Relaxed crystal structures

GeBr4 (P21/c), relaxed in r2SCAN+D4:
{"group": "P2_1/c", "cell": {"a": 10.199, "b": 6.777, "c": 10.322, "beta": 102.3}, "sites": [["Ge", "4e", 0.2483, 0.0748, 0.3618], ["Br", "4e", 0.0677, 0.0706, 0.1879], ["Br", "4e", 0.1949, 0.5848, 0.038], ["Br", "4e", 0.3081, 0.1069, 0.9183], ["Br", "4e", 0.4246, 0.5821, 0.8022]]}

GeH4 (I-43m), relaxed in r2SCAN+D4:
{"group": "I-43m", "cell": {"a": 5.281}, "sites": [["Ge", "2a", 0, 0, 0], ["H", "8c", 0.1662, 0.1662, 0.1662]]}

GeHCl3 (Pnma), relaxed in r2SCAN+D4:
{"group": "Pnma", "cell": {"a": 8.058, "b": 9.558, "c": 6.426}, "sites": [["Ge", "4c", 0.0555, 0.25, 0.01], ["H", "4c", 0.8776, 0.25, 0.082], ["Cl", "4c", 0.0709, 0.25, 0.6785], ["Cl", "8d", 0.188, 0.0726, 0.1248]]}

GeCH6 (R3), relaxed in r2SCAN+D4:
{"group": "R3", "cell": {"a": 7.395, "c": 5.816}, "sites": [["Ge", "3a", 0, 0, 0], ["C", "3a", 0, 0, 0.3341], ["H", "9b", 0.214, 0.0531, 0.9076], ["H", "9b", 0.8515, -0.0235, 0.3987]]}

GeCl4 (I-43m), relaxed in r2SCAN+D4:
{"group": "I-43m", "cell": {"a": 7.014}, "sites": [["Ge", "2a", 0, 0, 0], ["Cl", "8c", 0.1741, 0.1741, 0.1741]]}

GeCl4 (P21/c), relaxed in r2SCAN+rVV10:
{"group": "P2_1/c", "cell": {"a": 9.488, "b": 6.345, "c": 9.565, "beta": 102.29}, "sites": [["Ge", "4e", 0.2481, 0.0764, 0.3646], ["Cl", "4e", 0.0683, 0.0729, 0.1902], ["Cl", "4e", 0.1942, 0.581, 0.0409], ["Cl", "4e", 0.3087, 0.1089, 0.9214], ["Cl", "4e", 0.4231, 0.5807, 0.8047]]}
